Relaxed structures from a DFT study of the gas-phase oxidative addition Ni(PF3)3 + HCl → NiHCl(PF3)3

They can include metastable forms and fragments. Learned potentials proposed many of the starting structures.

A free molecule (1 Cl, 9 F, 1 H, 1 Ni and 3 P atoms, singlet), relaxed in ωB97X-D3(BJ):
15
pbc="F F F"
Ni 0.003 0.001 0.001
Cl 1.876 -0.967 0.653
F -0.795 -0.978 2.898
P -1.148 -1.128 1.392
F -1.094 -2.676 1.274
F -2.693 -0.945 1.485
F 0.332 -2.25 -2.192
P 0.25 -0.712 -1.991
F -0.799 -0.378 -3.094
F 1.54 -0.29 -2.746
F 1.152 2.143 2.018
P 0.728 1.928 0.54
F -0.159 3.196 0.354
F 2.018 2.428 -0.167
H -1.211 0.629 -0.424

The reactants' complex (1 Cl, 9 F, 1 H, 1 Ni and 3 P atoms, singlet), relaxed in ωB97X-D3(BJ):
15
pbc="F F F"
Ni 0.238 -0.049 -0.071
F 2.112 2.22 1.118
P 0.665 1.868 0.619
F 0.458 3.104 -0.322
F -0.129 2.424 1.851
F -2.273 -1.802 0.769
P -0.935 -1.137 1.24
F -1.494 -0.492 2.554
F -0.285 -2.419 1.897
F -1.877 -0.731 -2.315
P -0.484 -0.073 -2.023
F 0.334 -0.788 -3.157
F -0.748 1.28 -2.769
Cl 2.327 -1.228 -0.113
H 2.09 -2.177 0.72
